Relaxed structures from a DFT study of the Si adatom on Si-terminated C40 TaSi2(10-11)

They can include metastable forms and reference structures, such as a clean host or a free molecule. Learned potentials proposed many of the starting structures, and made any amorphous part.

The clean face (17 Si and 7 Ta atoms), relaxed in r2SCAN with the first 11 atoms held:
24
Lattice="4.7766 0 0 2.3883 7.7528 0 0 0 24" pbc="T T F"
Ta 1.194 2.387 6.5
Si 3.642 7.537 6.529
Si 4.777 4.639 7.025
Si 5.912 6.838 7.637
Si 3.523 1.633 7.695
Si 2.388 3.831 8.307
Si 1.253 0.933 8.803
Ta 3.583 6.084 8.832
Ta 4.777 3.131 9.415
Ta 3.583 0.179 9.999
Si 6.03 5.33 10.027
Si 2.385 2.438 10.499
Si 3.539 4.631 11.144
Si 3.518 7.165 11.218
Si 4.749 1.617 11.849
Ta 1.227 3.848 12.306
Si 5.998 6.478 12.41
Ta 2.356 0.983 12.928
Si 3.641 3.195 13.447
Ta 3.601 5.738 13.476
Si 4.772 0.23 14.05
Si 1.144 2.63 14.746
Si 6.001 5.162 14.657
Si 3.561 1.807 15.428

A slab (51 Si and 21 Ta atoms), relaxed in r2SCAN with the first 33 atoms held:
72
Lattice="7.1649 -7.7528 0 7.1649 7.7528 0 0 0 24" pbc="T T F"
Ta 8.359 -5.366 6.5
Si 1.253 -0.216 6.529
Si 6.03 -0.216 6.529
Si 10.806 -0.216 6.529
Ta 5.971 2.387 6.5
Ta 10.747 2.387 6.5
Si 7.165 -3.113 7.025
Si 4.777 4.639 7.025
Si 9.553 4.639 7.025
Si 3.523 -0.915 7.637
Si 8.3 -0.915 7.637
Si 13.076 -0.915 7.637
Si 5.912 -6.12 7.695
Si 3.523 1.633 7.695
Si 8.3 1.633 7.695
Si 4.777 -3.922 8.307
Si 9.553 -3.922 8.307
Si 7.165 3.831 8.307
Ta 5.971 -1.669 8.832
Ta 10.747 -1.669 8.832
Si 1.253 0.933 8.803
Si 6.03 0.933 8.803
Si 10.806 0.933 8.803
Ta 8.359 6.084 8.832
Ta 7.165 -4.621 9.415
Ta 4.777 3.132 9.415
Ta 9.553 3.132 9.415
Si 3.642 -2.423 10.027
Si 8.418 -2.423 10.027
Ta 3.583 0.179 9.999
Ta 8.359 0.179 9.999
Ta 13.136 0.179 9.999
Si 6.03 5.33 10.027
Si 2.383 2.438 10.498
Si 7.159 2.438 10.498
Si 11.936 2.438 10.498
Si 5.927 -3.123 11.144
Si 10.703 -3.123 11.144
Si 8.315 4.63 11.144
Si 1.128 -0.591 11.22
Si 5.905 -0.591 11.22
Si 10.681 -0.591 11.22
Si 7.138 -6.136 11.85
Si 4.749 1.617 11.85
Si 9.526 1.617 11.85
Ta 3.614 -3.905 12.305
Ta 8.391 -3.905 12.305
Ta 6.003 3.848 12.305
Si 3.613 -1.276 12.409
Si 8.389 -1.276 12.409
Si 6.001 6.477 12.409
Ta 2.358 0.982 12.93
Ta 7.135 0.982 12.93
Ta 11.912 0.982 12.93
Si 6.027 -4.559 13.448
Si 3.639 3.194 13.448
Si 8.416 3.194 13.448
Ta 5.992 -2.016 13.478
Ta 10.769 -2.016 13.478
Ta 8.38 5.736 13.478
Si 7.16 -7.523 14.048
Si 4.771 0.229 14.048
Si 9.548 0.229 14.048
Si 8.31 -5.124 14.747
Si 3.617 -2.589 14.656
Si 8.393 -2.589 14.656
Si 5.922 2.629 14.747
Si 10.699 2.629 14.747
Si 6.005 5.163 14.656
Si 5.948 -5.947 15.43
Si 3.56 1.806 15.43
Si 8.337 1.806 15.43

A slab (52 Si and 21 Ta atoms), relaxed in r2SCAN with the first 33 atoms held:
73
Lattice="7.1649 -7.7528 0 7.1649 7.7528 0 0 0 24" pbc="T T F"
Ta 8.359 -5.366 6.5
Si 1.253 -0.216 6.529
Si 6.03 -0.216 6.529
Si 10.806 -0.216 6.529
Ta 5.971 2.387 6.5
Ta 10.747 2.387 6.5
Si 7.165 -3.113 7.025
Si 4.777 4.639 7.025
Si 9.553 4.639 7.025
Si 3.523 -0.915 7.637
Si 8.3 -0.915 7.637
Si 13.076 -0.915 7.637
Si 5.912 -6.12 7.695
Si 3.523 1.633 7.695
Si 8.3 1.633 7.695
Si 4.777 -3.922 8.307
Si 9.553 -3.922 8.307
Si 7.165 3.831 8.307
Ta 5.971 -1.669 8.832
Ta 10.747 -1.669 8.832
Si 1.253 0.933 8.803
Si 6.03 0.933 8.803
Si 10.806 0.933 8.803
Ta 8.359 6.084 8.832
Ta 7.165 -4.621 9.415
Ta 4.777 3.132 9.415
Ta 9.553 3.132 9.415
Si 3.642 -2.423 10.027
Si 8.418 -2.423 10.027
Ta 3.583 0.179 9.999
Ta 8.359 0.179 9.999
Ta 13.136 0.179 9.999
Si 6.03 5.33 10.027
Si 7.164 2.437 10.496
Si 11.94 2.438 10.481
Si 2.371 2.457 10.523
Si 5.923 -3.1 11.133
Si 8.312 4.622 11.139
Si 10.706 -3.121 11.153
Si 1.131 -0.617 11.209
Si 5.91 -0.578 11.216
Si 10.691 -0.59 11.195
Si 7.196 -6.149 11.819
Si 4.768 1.617 11.832
Si 9.52 1.63 11.821
Si 8.398 -1.237 12.263
Ta 6.006 3.849 12.303
Ta 10.764 3.841 12.292
Ta 8.391 -3.869 12.424
Si 3.628 -1.305 12.403
Si 6.017 6.475 12.407
Ta 2.397 0.938 12.864
Ta 11.897 0.949 12.903
Ta 7.13 0.995 12.937
Si 5.948 -4.615 13.261
Ta 6.012 -2.042 13.516
Ta 10.785 -1.99 13.475
Si 3.687 3.185 13.477
Si 8.416 3.195 13.453
Ta 8.382 5.731 13.467
Si 4.795 0.191 14.021
Si 9.565 0.3 14.016
Si 7.222 -7.521 14.06
Si 8.427 -1.993 14.552
Si 8.719 -5.349 14.737
Si 3.598 -2.609 14.651
Si 10.642 2.626 14.716
Si 5.959 2.664 14.736
Si 6.015 5.153 14.665
Si 6.966 -3.948 15.303
Si 5.743 -6.088 15.404
Si 3.732 1.75 15.504
Si 8.364 1.826 15.478

A slab (52 Si and 21 Ta atoms), relaxed in r2SCAN with the first 33 atoms held:
73
Lattice="7.1649 -7.7528 0 7.1649 7.7528 0 0 0 24" pbc="T T F"
Ta 8.359 -5.366 6.5
Si 1.253 -0.216 6.529
Si 6.03 -0.216 6.529
Si 10.806 -0.216 6.529
Ta 5.971 2.387 6.5
Ta 10.747 2.387 6.5
Si 7.165 -3.113 7.025
Si 4.777 4.639 7.025
Si 9.553 4.639 7.025
Si 3.523 -0.915 7.637
Si 8.3 -0.915 7.637
Si 13.076 -0.915 7.637
Si 5.912 -6.12 7.695
Si 3.523 1.633 7.695
Si 8.3 1.633 7.695
Si 4.777 -3.922 8.307
Si 9.553 -3.922 8.307
Si 7.165 3.831 8.307
Ta 5.971 -1.669 8.832
Ta 10.747 -1.669 8.832
Si 1.253 0.933 8.803
Si 6.03 0.933 8.803
Si 10.806 0.933 8.803
Ta 8.359 6.084 8.832
Ta 7.165 -4.621 9.415
Ta 4.777 3.132 9.415
Ta 9.553 3.132 9.415
Si 3.642 -2.423 10.027
Si 8.418 -2.423 10.027
Ta 3.583 0.179 9.999
Ta 8.359 0.179 9.999
Ta 13.136 0.179 9.999
Si 6.03 5.33 10.027
Si 2.39 2.444 10.497
Si 7.157 2.444 10.505
Si 11.938 2.439 10.486
Si 5.918 -3.128 11.138
Si 10.687 -3.123 11.149
Si 8.315 4.632 11.143
Si 1.145 -0.589 11.205
Si 5.915 -0.593 11.22
Si 10.685 -0.599 11.222
Si 7.152 -6.126 11.823
Si 4.772 1.621 11.824
Si 9.518 1.624 11.825
Ta 8.374 -3.91 12.317
Ta 10.767 3.843 12.306
Ta 6.003 3.874 12.328
Si 3.624 -1.282 12.397
Si 8.383 -1.273 12.411
Si 6.04 6.486 12.366
Ta 2.388 0.989 12.897
Ta 7.127 0.999 12.948
Ta 11.924 0.969 12.88
Si 5.971 -4.571 13.399
Si 3.668 3.18 13.448
Ta 6.002 -2.048 13.484
Ta 10.75 -2.002 13.51
Si 8.432 3.195 13.479
Ta 8.396 5.741 13.463
Si 7.241 -7.471 13.993
Si 4.79 0.198 14.021
Si 9.526 0.266 14.019
Si 3.635 -2.582 14.649
Si 8.37 -2.631 14.678
Si 10.636 2.592 14.728
Si 5.845 2.658 14.747
Si 6.196 5.062 14.718
Si 8.613 -5.125 14.788
Si 11.936 -0.554 15.219
Si 5.733 -6.156 15.464
Si 3.646 1.728 15.5
Si 8.355 1.781 15.481

A slab (52 Si and 21 Ta atoms), relaxed in r2SCAN with the first 33 atoms held:
73
Lattice="7.1649 -7.7528 0 7.1649 7.7528 0 0 0 24" pbc="T T F"
Ta 8.359 -5.366 6.5
Si 1.253 -0.216 6.529
Si 6.03 -0.216 6.529
Si 10.806 -0.216 6.529
Ta 5.971 2.387 6.5
Ta 10.747 2.387 6.5
Si 7.165 -3.113 7.025
Si 4.777 4.639 7.025
Si 9.553 4.639 7.025
Si 3.523 -0.915 7.637
Si 8.3 -0.915 7.637
Si 13.076 -0.915 7.637
Si 5.912 -6.12 7.695
Si 3.523 1.633 7.695
Si 8.3 1.633 7.695
Si 4.777 -3.922 8.307
Si 9.553 -3.922 8.307
Si 7.165 3.831 8.307
Ta 5.971 -1.669 8.832
Ta 10.747 -1.669 8.832
Si 1.253 0.933 8.803
Si 6.03 0.933 8.803
Si 10.806 0.933 8.803
Ta 8.359 6.084 8.832
Ta 7.165 -4.621 9.415
Ta 4.777 3.132 9.415
Ta 9.553 3.132 9.415
Si 3.642 -2.423 10.027
Si 8.418 -2.423 10.027
Ta 3.583 0.179 9.999
Ta 8.359 0.179 9.999
Ta 13.136 0.179 9.999
Si 6.03 5.33 10.027
Si 2.397 2.437 10.5
Si 11.94 2.441 10.493
Si 7.142 2.456 10.535
Si 5.933 -3.119 11.139
Si 10.701 -3.129 11.147
Si 8.317 4.641 11.149
Si 1.143 -0.566 11.206
Si 5.899 -0.588 11.213
Si 10.687 -0.602 11.215
Si 7.145 -6.121 11.809
Si 4.776 1.64 11.849
Si 9.566 1.59 11.79
Ta 8.392 -3.917 12.302
Si 13.195 -1.227 12.27
Ta 10.774 3.843 12.317
Si 3.607 -1.282 12.379
Si 8.391 -1.302 12.395
Ta 6.041 3.906 12.454
Ta 7.156 0.929 12.941
Ta 2.374 0.986 12.927
Ta 11.929 0.999 12.909
Si 6.044 -4.559 13.447
Si 8.478 3.117 13.403
Ta 5.991 -2.025 13.468
Ta 10.751 -2.01 13.454
Si 3.633 3.206 13.498
Ta 8.375 5.717 13.506
Si 4.74 0.148 14.048
Si 9.606 0.212 13.978
Si 7.168 -7.48 14.059
Si 3.632 -2.606 14.65
Si 5.739 2.412 14.614
Si 5.885 5.911 14.643
Si 8.384 -2.598 14.661
Si 10.708 2.572 14.73
Si 8.308 -5.09 14.757
Si 7.222 4.105 15.329
Si 8.416 1.736 15.434
Si 5.951 -5.907 15.46
Si 3.518 1.711 15.481

A slab (52 Si and 21 Ta atoms), relaxed in r2SCAN with the first 33 atoms held:
73
Lattice="7.1649 -7.7528 0 7.1649 7.7528 0 0 0 24" pbc="T T F"
Ta 8.359 -5.366 6.5
Si 1.253 -0.216 6.529
Si 6.03 -0.216 6.529
Si 10.806 -0.216 6.529
Ta 5.971 2.387 6.5
Ta 10.747 2.387 6.5
Si 7.165 -3.113 7.025
Si 4.777 4.639 7.025
Si 9.553 4.639 7.025
Si 3.523 -0.915 7.637
Si 8.3 -0.915 7.637
Si 13.076 -0.915 7.637
Si 5.912 -6.12 7.695
Si 3.523 1.633 7.695
Si 8.3 1.633 7.695
Si 4.777 -3.922 8.307
Si 9.553 -3.922 8.307
Si 7.165 3.831 8.307
Ta 5.971 -1.669 8.832
Ta 10.747 -1.669 8.832
Si 1.253 0.933 8.803
Si 6.03 0.933 8.803
Si 10.806 0.933 8.803
Ta 8.359 6.084 8.832
Ta 7.165 -4.621 9.415
Ta 4.777 3.132 9.415
Ta 9.553 3.132 9.415
Si 3.642 -2.423 10.027
Si 8.418 -2.423 10.027
Ta 3.583 0.179 9.999
Ta 8.359 0.179 9.999
Ta 13.136 0.179 9.999
Si 6.03 5.33 10.027
Si 7.17 2.44 10.492
Si 11.941 2.433 10.481
Si 2.37 2.454 10.51
Si 5.915 -3.102 11.125
Si 8.315 4.633 11.134
Si 10.701 -3.101 11.158
Si 1.138 -0.611 11.209
Si 5.93 -0.599 11.217
Si 10.689 -0.583 11.199
Si 4.821 1.577 11.773
Si 9.522 1.636 11.813
Si 7.217 -6.155 11.851
Si 8.418 -1.246 12.218
Ta 10.758 3.847 12.291
Ta 6.019 3.851 12.309
Ta 8.39 -3.852 12.42
Si 3.615 -1.298 12.397
Si 6.005 6.473 12.426
Ta 2.414 0.924 12.886
Ta 7.155 0.991 12.949
Ta 11.914 0.956 12.871
Si 5.948 -4.618 13.211
Si 3.74 3.099 13.29
Ta 5.991 -2.044 13.51
Si 8.423 3.201 13.466
Ta 8.381 5.73 13.469
Ta 10.743 -2.05 13.553
Si 7.171 -7.517 14.01
Si 4.812 0.185 13.973
Si 9.622 0.343 14.037
Si 8.323 -1.758 14.537
Si 3.588 -2.628 14.655
Si 5.876 2.623 14.741
Si 6.031 5.137 14.679
Si 10.733 2.628 14.765
Si 9.473 -3.985 15.039
Si 7.139 -3.985 15.082
Si 5.843 -6.029 15.418
Si 3.669 1.772 15.378
Si 8.376 1.851 15.488

A slab (52 Si and 21 Ta atoms), relaxed in r2SCAN with the first 33 atoms held:
73
Lattice="7.1649 -7.7528 0 7.1649 7.7528 0 0 0 24" pbc="T T F"
Ta 8.359 -5.366 6.5
Si 1.253 -0.216 6.529
Si 6.03 -0.216 6.529
Si 10.806 -0.216 6.529
Ta 5.971 2.387 6.5
Ta 10.747 2.387 6.5
Si 7.165 -3.113 7.025
Si 4.777 4.639 7.025
Si 9.553 4.639 7.025
Si 3.523 -0.915 7.637
Si 8.3 -0.915 7.637
Si 13.076 -0.915 7.637
Si 5.912 -6.12 7.695
Si 3.523 1.633 7.695
Si 8.3 1.633 7.695
Si 4.777 -3.922 8.307
Si 9.553 -3.922 8.307
Si 7.165 3.831 8.307
Ta 5.971 -1.669 8.832
Ta 10.747 -1.669 8.832
Si 1.253 0.933 8.803
Si 6.03 0.933 8.803
Si 10.806 0.933 8.803
Ta 8.359 6.084 8.832
Ta 7.165 -4.621 9.415
Ta 4.777 3.132 9.415
Ta 9.553 3.132 9.415
Si 3.642 -2.423 10.027
Si 8.418 -2.423 10.027
Ta 3.583 0.179 9.999
Ta 8.359 0.179 9.999
Ta 13.136 0.179 9.999
Si 6.03 5.33 10.027
Si 2.386 2.437 10.507
Si 7.162 2.438 10.495
Si 11.942 2.434 10.496
Si 5.917 -3.126 11.137
Si 10.697 -3.113 11.142
Si 8.316 4.631 11.145
Si 1.128 -0.595 11.219
Si 5.911 -0.598 11.219
Si 10.688 -0.582 11.214
Si 7.148 -6.141 11.849
Si 4.769 1.609 11.811
Si 9.537 1.612 11.841
Ta 8.378 -3.885 12.302
Ta 5.992 3.845 12.315
Ta 10.778 3.84 12.295
Si 3.603 -1.302 12.405
Si 8.402 -1.268 12.377
Si 5.991 6.473 12.421
Ta 2.372 0.952 12.935
Ta 7.153 0.984 12.91
Ta 11.921 0.983 12.934
Si 3.638 3.174 13.433
Si 8.436 3.189 13.449
Si 6.024 -4.559 13.456
Ta 5.991 -2.035 13.465
Ta 10.76 -2.047 13.508
Ta 8.377 5.728 13.483
Si 4.825 0.212 13.984
Si 9.547 0.218 14.049
Si 7.158 -7.553 14.056
Si 8.295 -5.155 14.646
Si 3.616 -2.617 14.66
Si 8.332 -2.527 14.657
Si 5.97 2.577 14.717
Si 10.714 2.629 14.741
Si 6.014 5.113 14.665
Si 3.586 1.781 15.418
Si 8.346 1.801 15.437
Si 5.988 -5.949 15.456
Si 10.192 -3.551 15.851

A slab (52 Si and 21 Ta atoms), relaxed in r2SCAN with the first 33 atoms held:
73
Lattice="7.1649 -7.7528 0 7.1649 7.7528 0 0 0 24" pbc="T T F"
Ta 8.359 -5.366 6.5
Si 1.253 -0.216 6.529
Si 6.03 -0.216 6.529
Si 10.806 -0.216 6.529
Ta 5.971 2.387 6.5
Ta 10.747 2.387 6.5
Si 7.165 -3.113 7.025
Si 4.777 4.639 7.025
Si 9.553 4.639 7.025
Si 3.523 -0.915 7.637
Si 8.3 -0.915 7.637
Si 13.076 -0.915 7.637
Si 5.912 -6.12 7.695
Si 3.523 1.633 7.695
Si 8.3 1.633 7.695
Si 4.777 -3.922 8.307
Si 9.553 -3.922 8.307
Si 7.165 3.831 8.307
Ta 5.971 -1.669 8.832
Ta 10.747 -1.669 8.832
Si 1.253 0.933 8.803
Si 6.03 0.933 8.803
Si 10.806 0.933 8.803
Ta 8.359 6.084 8.832
Ta 7.165 -4.621 9.415
Ta 4.777 3.132 9.415
Ta 9.553 3.132 9.415
Si 3.642 -2.423 10.027
Si 8.418 -2.423 10.027
Ta 3.583 0.179 9.999
Ta 8.359 0.179 9.999
Ta 13.136 0.179 9.999
Si 6.03 5.33 10.027
Si 2.377 2.439 10.492
Si 7.174 2.455 10.477
Si 11.943 2.454 10.5
Si 10.697 -3.124 11.143
Si 5.929 -3.103 11.178
Si 1.112 -0.601 11.213
Si 10.694 -0.591 11.217
Si 8.32 4.628 11.168
Si 5.927 -0.566 11.255
Si 7.131 -6.113 11.831
Si 4.762 1.622 11.79
Si 9.557 1.647 11.828
Ta 3.608 -3.886 12.334
Ta 8.391 -3.898 12.317
Si 3.67 -1.26 12.272
Ta 6.001 3.814 12.327
Si 8.401 -1.276 12.377
Si 5.988 6.449 12.405
Ta 7.229 1.027 12.839
Ta 2.294 0.979 12.888
Ta 11.944 0.999 12.887
Si 3.645 3.11 13.426
Si 6.035 -4.502 13.475
Ta 10.774 -2.062 13.478
Ta 8.419 5.756 13.502
Ta 5.942 -1.903 13.576
Si 8.376 3.225 13.575
Si 7.111 -7.533 14.008
Si 9.64 0.206 13.982
Si 3.748 -0.476 14.538
Si 8.263 -5.152 14.723
Si 3.573 -2.857 14.741
Si 8.421 -2.662 14.667
Si 6.046 5.107 14.706
Si 10.784 2.476 14.784
Si 5.839 2.603 14.787
Si 6.31 0.248 15.125
Si 5.978 -5.989 15.451
Si 8.373 1.627 15.459
Si 3.37 1.718 15.452

A slab (52 Si and 21 Ta atoms), relaxed in r2SCAN with the first 33 atoms held:
73
Lattice="7.1649 -7.7528 0 7.1649 7.7528 0 0 0 24" pbc="T T F"
Ta 8.359 -5.366 6.5
Si 1.253 -0.216 6.529
Si 6.03 -0.216 6.529
Si 10.806 -0.216 6.529
Ta 5.971 2.387 6.5
Ta 10.747 2.387 6.5
Si 7.165 -3.113 7.025
Si 4.777 4.639 7.025
Si 9.553 4.639 7.025
Si 3.523 -0.915 7.637
Si 8.3 -0.915 7.637
Si 13.076 -0.915 7.637
Si 5.912 -6.12 7.695
Si 3.523 1.633 7.695
Si 8.3 1.633 7.695
Si 4.777 -3.922 8.307
Si 9.553 -3.922 8.307
Si 7.165 3.831 8.307
Ta 5.971 -1.669 8.832
Ta 10.747 -1.669 8.832
Si 1.253 0.933 8.803
Si 6.03 0.933 8.803
Si 10.806 0.933 8.803
Ta 8.359 6.084 8.832
Ta 7.165 -4.621 9.415
Ta 4.777 3.132 9.415
Ta 9.553 3.132 9.415
Si 3.642 -2.423 10.027
Si 8.418 -2.423 10.027
Ta 3.583 0.179 9.999
Ta 8.359 0.179 9.999
Ta 13.136 0.179 9.999
Si 6.03 5.33 10.027
Si 2.385 2.443 10.487
Si 11.947 2.442 10.492
Si 7.146 2.45 10.517
Si 5.918 -3.128 11.135
Si 8.306 4.639 11.124
Si 10.703 -3.094 11.152
Si 1.136 -0.592 11.181
Si 5.911 -0.617 11.203
Si 10.699 -0.583 11.213
Si 7.141 -6.131 11.806
Si 4.819 1.611 11.81
Si 9.539 1.621 11.818
Ta 8.367 -3.928 12.332
Ta 10.745 3.869 12.293
Si 3.643 -1.274 12.393
Si 8.41 -1.318 12.407
Ta 6.001 3.882 12.383
Si 6.045 6.457 12.421
Ta 2.373 0.95 12.86
Ta 7.167 0.927 12.866
Ta 11.895 0.982 12.916
Si 3.585 3.15 13.274
Si 5.979 -4.56 13.391
Si 8.417 3.195 13.45
Ta 8.448 5.754 13.417
Ta 5.999 -2.032 13.479
Ta 10.791 -1.98 13.565
Si 7.317 -7.487 13.944
Si 9.518 0.213 14.009
Si 4.835 0.233 14.054
Si 3.642 -2.575 14.655
Si 8.37 -2.603 14.675
Si 6.369 2.503 14.696
Si 10.657 2.692 14.703
Si 8.317 -5.225 14.762
Si 12.621 -0.595 15.083
Si 4.623 3.909 15.267
Si 5.748 -5.986 15.423
Si 3.431 1.723 15.38
Si 8.49 1.758 15.514
